Relaxed point defects in ZnSiAl2P4 (I-42m)

Each is one defect in a periodic cell, named by the atoms that it adds and removes. Nearby atoms may have rearranged, and its site needn't be the most stable one. Unless it was free, the lattice is the bulk crystal's, which may come from another functional.

Zn in place of one Si atom (Al12P24Si5Zn7, charge -1, atomic moments summing to 0.6 μB), relaxed in r2SCAN:
48
Lattice="2.7163 -8.1488 -5.3541 2.7163 8.1488 -5.3541 8.1488 -2.7163 5.3541" pbc="T T T"
Al 5.457 -2.732 -8.051
P 6.755 -1.32 -6.761
P 4.103 1.32 -6.757
P 4.124 -4.122 -6.671
Si 5.429 -5.429 -5.372
Zn 8.102 -2.681 -5.371
Si 10.84 0.009 -5.364
Zn 2.759 2.678 -5.36
Si 5.439 5.41 -5.353
Zn 2.719 -2.706 -5.329
Zn 13.565 -2.719 -5.334
Zn 5.433 -0.01 -5.287
Zn 8.151 2.696 -5.298
P 4.126 -6.725 -4.067
P 6.724 -4.118 -4.057
P 9.516 -1.283 -4.073
P 4.151 4.095 -4.055
P 12.16 -4.133 -4.037
P 4.067 -1.355 -3.994
P 6.789 1.345 -3.987
Al 5.434 -8.17 -2.713
Al 2.695 -5.424 -2.695
Al 8.136 -5.42 -2.676
Al 5.383 -2.721 -2.669
Al 10.842 -2.688 -2.702
Al 2.717 -0.048 -2.657
Al 8.145 0.039 -2.656
Al 5.48 2.708 -2.662
Al 10.867 2.713 -2.668
P 9.45 -9.444 -1.301
P 6.826 -6.842 -1.325
P 4.025 -4.053 -1.286
P 9.455 -4.011 -1.314
P 1.393 -1.425 -1.271
P 6.852 -1.425 -1.317
P 4.022 1.417 -1.312
P 9.473 1.413 -1.27
P 6.848 4.042 -1.278
Si 8.157 -2.712 0
Zn 5.444 -0.001 -0.024
Si 8.151 2.723 0.015
P 9.43 -6.833 1.279
P 6.86 -4.01 1.308
P 4.051 -1.424 1.279
P 9.47 -1.421 1.312
P 6.838 1.416 1.306
Al 5.438 -2.716 2.68
Al 8.155 -0.001 2.674

Al in place of one P atom (Al13P23Si6Zn6, charge -2), relaxed in r2SCAN:
48
Lattice="2.7163 -8.1488 -5.3541 2.7163 8.1488 -5.3541 8.1488 -2.7163 5.3541" pbc="T T T"
Al 5.437 -2.659 -8.064
Al 5.421 2.729 -7.998
P 4.156 -4.077 -6.724
P 6.752 -1.323 -6.624
P 4.095 1.307 -6.609
Si 5.449 -5.412 -5.4
Zn 2.736 -2.734 -5.35
Si 5.439 -0.005 -5.359
Zn 8.174 -2.706 -5.322
Al 4.08 -6.799 -4.088
P 6.776 -4.114 -4.062
P 12.132 -4.133 -4.091
P 6.769 1.3 -4.068
P 4.131 4.156 -4.062
P 4.137 -1.301 -4.039
P 9.595 -1.289 -4.038
Al 8.12 -5.448 -2.673
Al 5.433 -2.754 -2.688
Al 10.884 -2.715 -2.672
Al 2.722 0.006 -2.666
Al 8.161 -0.004 -2.675
Al 5.458 2.724 -2.721
Al 5.475 -8.164 -2.649
P 4.065 1.446 -1.368
P 9.434 -9.447 -1.335
P 6.877 -6.875 -1.271
P 4.007 -4.002 -1.282
P 9.457 -4.023 -1.307
P 1.406 -1.43 -1.339
P 6.841 -1.419 -1.313
P 9.444 1.422 -1.292
P 6.849 4.024 -1.319
Si 8.196 -8.133 0.02
Zn 5.449 -5.432 -0.036
Si 2.727 -2.686 -0.006
Si 8.15 -2.719 -0.006
Zn 5.388 -0.01 -0.011
Zn 10.846 0 0.034
Si 8.108 2.703 0.012
Zn 10.81 5.393 -0.044
P 9.451 -6.818 1.338
P 6.851 -4.017 1.297
P 4.044 -1.441 1.32
P 9.433 -1.415 1.326
P 6.805 1.388 1.298
Al 8.146 -5.434 2.664
Al 5.443 -2.713 2.659
Al 8.141 0.017 2.691

Al in place of one P atom (Al13P23Si6Zn6, charge -1, atomic moments summing to 0.4 μB), relaxed in r2SCAN:
48
Lattice="2.7163 -8.1488 -5.3541 2.7163 8.1488 -5.3541 8.1488 -2.7163 5.3541" pbc="T T T"
Al 5.432 -2.664 -8.08
Al 8.158 0.026 -7.883
Al 5.433 2.69 -7.896
P 4.155 -4.078 -6.733
P 6.73 -1.332 -6.612
P 4.091 1.271 -6.598
Si 5.489 -5.384 -5.439
Zn 2.748 -2.736 -5.354
Zn 8.189 -2.71 -5.326
Si 5.429 -0.023 -5.328
Al 4.078 -6.818 -4.183
P 6.782 -4.108 -4.063
P 12.128 -4.137 -4.102
P 6.766 1.291 -4.064
P 4.129 4.155 -4.072
P 4.126 -1.312 -4.022
P 9.596 -1.293 -4.037
Al 8.139 -5.44 -2.68
Al 5.442 -2.748 -2.685
Al 10.875 -2.734 -2.679
Al 2.715 0.01 -2.669
Al 8.158 -0.01 -2.673
Al 5.46 2.73 -2.732
P 9.422 -9.44 -1.358
P 4.074 1.443 -1.381
P 4.032 -3.996 -1.259
P 9.461 -4.032 -1.298
P 1.396 -1.428 -1.344
P 6.838 -1.422 -1.308
P 9.451 1.415 -1.307
P 6.843 4.03 -1.332
P 6.9 -6.839 -1.238
Zn 10.762 5.379 -0.086
Si 8.205 -8.15 0.026
Zn 5.457 -5.424 0.009
Si 2.707 -2.676 -0.007
Si 8.15 -2.721 -0.008
Zn 5.398 0.001 -0.018
Zn 10.843 0.006 0.029
Si 8.114 2.704 -0.013
P 9.512 -6.87 1.341
P 6.852 -4.007 1.313
P 3.981 -1.366 1.315
P 9.439 -1.416 1.314
P 6.813 1.397 1.285
Al 5.41 -2.686 2.646
Al 8.163 -5.453 2.655
Al 8.145 0.019 2.671

Al in place of one Zn atom (Al13P24Si6Zn5, charge +1), relaxed in r2SCAN:
48
Lattice="2.7163 -8.1488 -5.3541 2.7163 8.1488 -5.3541 8.1488 -2.7163 5.3541" pbc="T T T"
Al 5.451 -2.724 -8.013
Al 8.154 -0.02 -8.017
Al 5.405 2.727 -8.01
P 4.119 -4.127 -6.663
P 4.12 1.299 -6.654
P 6.736 -1.302 -6.647
Si 5.435 -5.424 -5.376
Zn 2.717 -2.705 -5.357
Al 13.576 -2.713 -5.354
Si 5.428 0.002 -5.352
Zn 2.718 2.723 -5.354
Zn 8.147 2.713 -5.357
Zn 8.141 -2.726 -5.345
Si 10.855 0.004 -5.336
Si 5.436 5.427 -5.339
P 4.122 -1.301 -4.051
P 9.551 -1.304 -4.051
P 6.738 1.304 -4.055
P 4.118 -6.734 -4.046
P 6.724 -4.14 -4.043
P 12.174 -4.128 -4.047
P 4.126 4.132 -4.048
Al 8.148 -5.431 -2.678
Al 5.426 -2.714 -2.681
Al 10.85 -2.7 -2.668
Al 2.726 0.022 -2.694
Al 8.138 0 -2.679
Al 5.433 2.71 -2.686
Al 10.843 2.705 -2.696
Al 8.136 5.41 -2.694
P 9.455 -9.45 -1.314
P 6.85 -6.854 -1.31
P 4.014 -4.013 -1.306
P 9.452 -4.019 -1.307
P 1.404 -1.406 -1.31
P 6.838 -1.414 -1.311
P 4.021 1.417 -1.305
P 9.452 1.412 -1.307
P 6.836 4.017 -1.307
Si 8.144 -2.713 -0.013
Zn 5.44 0.004 -0.005
Si 8.141 2.709 -0.025
P 9.458 -6.839 1.301
P 6.845 -4.019 1.294
P 4.024 -1.406 1.304
P 9.455 -1.413 1.292
P 6.847 1.422 1.302
Al 8.168 0.01 2.649

Si in place of one Zn atom (Al12P24Si7Zn5, charge +2), relaxed in r2SCAN:
48
Lattice="2.7163 -8.1488 -5.3541 2.7163 8.1488 -5.3541 8.1488 -2.7163 5.3541" pbc="T T T"
Si 5.434 -0.001 -10.704
Al 5.475 -2.718 -8.008
Al 8.149 -0.052 -8.007
Al 5.375 2.731 -8.001
P 4.112 -4.113 -6.671
P 6.727 -1.304 -6.626
P 4.119 1.302 -6.641
Si 5.424 -5.43 -5.407
Zn 2.72 2.729 -5.353
Zn 8.12 -2.744 -5.336
Si 5.416 0.003 -5.335
Si 10.849 -0.006 -5.31
Si 5.436 5.435 -5.303
P 4.067 -6.777 -4.077
P 12.223 -4.079 -4.081
P 6.739 1.305 -4.058
P 6.69 -4.169 -4.032
P 4.105 -1.307 -4.041
P 9.541 -1.318 -4.048
P 4.125 4.13 -4.04
Al 8.152 -5.436 -2.685
Al 5.418 -2.709 -2.679
Al 10.854 -2.676 -2.66
Al 2.724 0.049 -2.701
Al 8.132 0 -2.682
Al 5.441 2.708 -2.687
Al 10.818 2.713 -2.707
Al 8.149 5.38 -2.694
P 9.51 -9.496 -1.271
P 6.864 -6.875 -1.327
P 3.991 -3.993 -1.313
P 9.46 -4.025 -1.324
P 1.362 -1.36 -1.275
P 6.837 -1.413 -1.314
P 4.027 1.414 -1.304
P 9.462 1.407 -1.315
P 6.832 4.022 -1.301
Si 8.158 2.715 -0.055
Zn 5.425 -5.442 -0.015
Zn 10.859 -5.416 -0.006
Si 8.153 -2.71 -0.032
Zn 5.46 0.015 -0.005
P 9.457 -6.831 1.304
P 6.847 -4.019 1.266
P 4.049 -1.399 1.317
P 9.456 -1.411 1.278
P 6.877 1.44 1.307
Al 8.195 0.009 2.64

Si in place of one Zn atom (Al12P24Si7Zn5, charge +1, atomic moments summing to 0.3 μB), loosely relaxed in r2SCAN:
48
Lattice="2.7163 -8.1488 -5.3541 2.7163 8.1488 -5.3541 8.1488 -2.7163 5.3541" pbc="T T T"
Al 5.482 -2.708 -8.037
Al 8.133 -0.036 -8.039
Al 5.385 2.712 -8.034
P 4.119 -4.111 -6.688
P 6.73 -1.298 -6.637
P 4.118 1.306 -6.644
Si 5.411 -5.441 -5.411
Zn 8.126 -2.735 -5.342
Si 5.418 0.003 -5.339
Si 10.795 0.063 -5.34
Zn 2.72 2.724 -5.337
Zn 8.146 2.709 -5.346
P 4.04 -6.803 -4.121
P 6.692 -4.164 -4.053
P 12.241 -4.06 -4.101
P 9.535 -1.29 -4.052
P 4.105 -1.312 -4.046
P 6.736 1.299 -4.043
P 4.152 4.126 -4.045
Al 8.136 -5.43 -2.685
Al 5.417 -2.726 -2.68
Al 10.863 -2.668 -2.688
Al 2.713 0.008 -2.674
Al 8.131 -0.003 -2.667
Al 5.439 2.705 -2.676
Al 10.856 2.732 -2.666
Al 8.173 5.419 -2.657
P 6.796 -6.819 -1.332
P 4.044 -4.067 -1.319
P 9.46 -4.013 -1.335
P 6.832 -1.423 -1.304
P 4.023 1.404 -1.302
P 9.465 1.411 -1.306
P 6.841 4.023 -1.301
P 9.446 -9.418 -1.217
P 1.435 -1.423 -1.216
Zn 10.853 -5.422 -0.016
Si 2.788 -2.768 0.017
Si 8.152 -2.718 -0.015
Zn 5.454 0.007 0.008
Si 8.166 2.724 -0.042
P 9.439 -6.821 1.308
P 6.854 -4.016 1.307
P 4.054 -1.419 1.327
P 9.451 -1.418 1.307
P 6.873 1.443 1.312
Al 8.16 -0.001 2.667
Si 8.136 -2.724 5.246

Si in place of one Al atom (Al31P64Si17Zn16, charge +1), relaxed in r2SCAN:
128
Lattice="0 -10.8651 -10.7082 -10.8651 0 -10.7082 10.8651 0 -10.7082" pbc="T T T"
P -1.265 -9.511 -28.119
Si -5.431 -10.864 -26.768
Si 0.039 -10.85 -26.771
P -4.126 -9.556 -25.47
P 1.317 -9.552 -25.457
P -1.313 -6.742 -25.457
Al -2.714 -10.857 -24.092
Al 0.003 -8.146 -24.081
Al 2.72 -5.438 -24.092
P -6.868 -9.452 -22.696
P -1.414 -9.449 -22.72
P 4.025 -9.443 -22.714
P -4.018 -6.85 -22.714
P 1.42 -6.845 -22.719
P -1.408 -4.021 -22.719
Zn -5.425 -10.863 -21.42
Zn 0.002 -10.859 -21.419
Si 8.165 -8.181 -21.41
Si -2.709 -8.146 -21.41
Si 2.715 -8.148 -21.41
Zn 0.005 -5.434 -21.418
Si -2.717 -2.721 -21.416
P -4.015 -9.453 -20.117
P 1.412 -9.451 -20.111
P 6.839 -9.45 -20.114
P -9.499 -9.42 -20.068
P -6.835 -6.844 -20.112
P -1.408 -6.842 -20.111
P 4.021 -6.842 -20.115
P -4.015 -4.021 -20.106
P 1.418 -4.02 -20.114
P -1.407 -1.421 -20.108
Al 8.147 -10.864 -18.768
Al -2.71 -10.859 -18.74
Al 2.715 -10.859 -18.738
Al -5.415 -8.148 -18.74
Al 0.002 -8.147 -18.739
Al 5.422 -8.146 -18.739
Al -2.71 -5.434 -18.737
Al 2.716 -5.435 -18.739
Al 8.148 -5.425 -18.709
Al 0.004 -2.728 -18.737
Al 2.722 -0.003 -18.709
P -6.718 -9.563 -17.369
P -1.298 -9.561 -17.368
P 4.135 -9.564 -17.365
P -9.594 -6.784 -17.411
P -4.128 -6.732 -17.364
P 1.305 -6.735 -17.368
P 6.725 -6.733 -17.368
P -6.743 -4.139 -17.364
P -1.296 -4.133 -17.364
P 4.134 -4.134 -17.37
P -4.116 -1.291 -17.365
P 1.306 -1.308 -17.365
Si 0.003 -10.86 -16.062
Zn -8.133 -8.171 -16.067
Zn -2.708 -8.146 -16.071
Zn 2.717 -8.148 -16.071
Zn 8.139 -8.126 -16.066
Si -5.427 -5.431 -16.06
Si 0.005 -5.436 -16.062
Si 5.43 -5.427 -16.052
Si 10.833 -5.446 -16.063
Zn -2.709 -2.719 -16.071
Zn 2.73 -2.721 -16.063
P -4.12 -9.556 -14.759
P 1.308 -9.561 -14.759
P -6.735 -6.739 -14.765
P -1.302 -6.734 -14.759
P 4.125 -6.739 -14.758
P -9.555 -4.154 -14.782
P -4.125 -4.127 -14.757
P 1.302 -4.122 -14.764
P 6.739 -4.125 -14.757
P -6.734 -1.302 -14.757
P -1.305 -1.276 -14.783
P 4.132 -1.302 -14.757
Al 2.715 -10.864 -13.386
Al -5.42 -8.149 -13.376
Al 0.003 -8.147 -13.396
Al 5.425 -8.144 -13.375
Al -2.708 -5.43 -13.386
Al 2.721 -5.419 -13.393
Al 8.14 -5.427 -13.375
Al -5.43 -2.715 -13.386
Al 0.005 -2.703 -13.395
Al 5.436 -2.714 -13.382
Al 2.731 0 -13.374
P -1.403 -9.459 -12.019
P -3.99 -6.843 -11.99
P 1.41 -6.836 -12.02
P -6.845 -4.017 -12.017
P -1.409 -4.016 -12.009
P 4.02 -4.016 -12.012
P -9.447 -1.415 -12.011
P -4.013 -1.413 -12.016
P 1.415 -1.409 -12.011
P 6.853 -1.413 -12.011
Si 2.706 -8.113 -10.702
Zn -5.434 -5.434 -10.713
Zn 0.023 -5.419 -10.713
Zn 5.442 -5.423 -10.715
Si -8.146 -2.719 -10.706
Si -2.713 -2.713 -10.706
Si 2.723 -2.71 -10.709
Zn 5.43 -0.006 -10.716
Zn 10.85 -0.013 -10.713
P -1.363 -6.875 -9.357
P -4.01 -4.03 -9.406
P 1.413 -4.01 -9.401
P -6.852 -1.401 -9.405
P -1.412 -1.41 -9.407
P 4.019 -1.408 -9.399
Al 2.723 -5.43 -8.057
Si 0.003 -8.147 -8.033
Al -5.43 -2.715 -8.026
Al 0.002 -2.701 -8.029
Al 5.434 -2.714 -8.031
P -1.298 -4.122 -6.657
P -4.124 -1.297 -6.662
P 1.304 -1.297 -6.656
Zn -2.719 -2.708 -5.355
Zn 2.717 -2.711 -5.362
Si -5.422 -0.004 -5.346
P -1.296 -1.306 -4.055
Al 0.001 -2.726 -2.687
Al -2.715 -0.009 -2.684

Al in place of one Si atom (Al33P64Si15Zn16, charge -1), relaxed in r2SCAN:
128
Lattice="0 -10.8651 -10.7082 -10.8651 0 -10.7082 10.8651 0 -10.7082" pbc="T T T"
P -1.344 -9.524 -28.12
Zn 2.713 -8.153 -26.76
Si 0 -5.447 -26.767
P -4.123 -9.569 -25.459
P -1.3 -6.748 -25.46
P 1.348 -9.517 -25.422
Al 2.713 -10.834 -24.084
Al -5.429 -8.154 -24.099
Al 0.032 -8.151 -24.085
Al 5.424 -8.152 -24.092
Al -2.714 -5.441 -24.1
Al 2.713 -5.439 -24.091
Al -0.002 -2.722 -24.089
P -1.417 -9.452 -22.728
P 4.03 -9.45 -22.698
P -6.847 -9.446 -22.721
P -4.018 -6.85 -22.721
P 1.415 -6.834 -22.699
P -1.424 -4.022 -22.721
Zn -5.436 -10.863 -21.421
Si -8.156 -8.156 -21.409
Si -2.713 -8.158 -21.419
Si 2.718 -8.146 -21.407
Si 8.143 -8.147 -21.417
Zn -0.007 -5.433 -21.421
Si -2.715 -2.714 -21.409
Si 2.717 -2.721 -21.417
P -9.455 -9.454 -20.106
P -4.025 -9.451 -20.113
P 1.409 -9.455 -20.109
P 6.828 -9.454 -20.131
P -6.848 -6.847 -20.111
P -1.421 -6.845 -20.114
P 4.02 -6.844 -20.102
P -4.024 -4.024 -20.114
P 1.411 -4.035 -20.131
P -1.417 -1.416 -20.107
Al 8.149 -10.835 -18.746
Al -5.441 -8.156 -18.734
Al 5.437 -8.151 -18.737
Al 10.831 -8.152 -18.745
Al -0.003 -8.145 -18.741
Al -8.155 -5.439 -18.733
Al -2.715 -5.428 -18.734
Al 2.712 -5.427 -18.738
Al 8.15 -5.44 -18.736
Al -5.429 -2.713 -18.735
Al 0.028 -2.715 -18.746
Al 5.425 -2.716 -18.736
Al 2.711 -0.033 -18.745
P -6.743 -9.571 -17.373
P -1.303 -9.564 -17.367
P 4.132 -9.567 -17.364
P -9.57 -6.743 -17.374
P -4.139 -6.731 -17.37
P 1.296 -6.733 -17.365
P 6.732 -6.734 -17.362
P -6.729 -4.137 -17.369
P -1.3 -4.124 -17.374
P 4.13 -4.134 -17.362
P -4.126 -1.298 -17.373
P 1.34 -1.345 -17.411
Zn 8.153 -8.157 -16.081
Zn -2.724 -8.147 -16.069
Zn 2.717 -8.145 -16.067
Si -0.004 -5.423 -16.061
Si 5.43 -5.435 -16.071
Zn -8.147 -2.723 -16.068
Zn -2.719 -2.716 -16.053
Zn 2.707 -2.713 -16.082
Zn 8.143 -2.724 -16.066
Si -5.423 -0.002 -16.059
Al -0.003 -0.003 -16.053
Si 5.419 -0.002 -16.058
Si -5.435 -5.436 -16.05
P -4.133 -9.564 -14.759
P 1.301 -9.561 -14.757
P -6.738 -6.737 -14.76
P -1.307 -6.736 -14.761
P 4.13 -6.734 -14.756
P -9.565 -4.132 -14.759
P -4.135 -4.134 -14.759
P 1.293 -4.121 -14.752
P 6.728 -4.136 -14.756
P -6.738 -1.305 -14.761
P 4.117 -1.3 -14.751
P -1.355 -1.353 -14.714
Al -0.003 -8.144 -13.383
Al -2.717 -5.429 -13.383
Al 2.709 -5.427 -13.391
Al -5.429 -2.715 -13.383
Al -0.038 -2.717 -13.377
Al 5.423 -2.713 -13.391
Al -8.146 0 -13.383
Al -2.718 -0.036 -13.376
Al 8.142 -0.002 -13.382
P -1.417 -9.451 -12.016
P -4.022 -6.848 -12.02
P 1.419 -6.847 -12.013
P -6.848 -4.02 -12.02
P -1.419 -4.035 -11.99
P 4.014 -4.02 -12.014
P -9.451 -1.415 -12.016
P -4.034 -1.419 -11.99
P 1.413 -1.418 -12.021
P 6.843 -1.423 -12.013
Zn -5.435 -5.433 -10.712
Zn 0.002 -5.436 -10.713
Zn 5.429 -5.437 -10.715
Si -2.722 -2.723 -10.699
Si 2.709 -2.714 -10.711
Zn -0.002 -0.004 -10.722
Zn 5.431 -0.007 -10.713
Zn 10.861 -0.002 -10.705
P -1.416 -6.834 -9.423
P -4.025 -4.025 -9.393
P 1.415 -4.025 -9.406
P -6.834 -1.416 -9.422
P -1.415 -1.415 -9.399
P 4.019 -1.419 -9.405
Al -0.001 -2.723 -8.032
Al -2.723 -0.002 -8.031
Al 2.718 -0.001 -8.032
P -1.299 -4.135 -6.655
P -4.135 -1.302 -6.654
P 1.3 -1.304 -6.658
Si -0.002 -0.002 -5.35
P -1.308 -1.308 -4.049
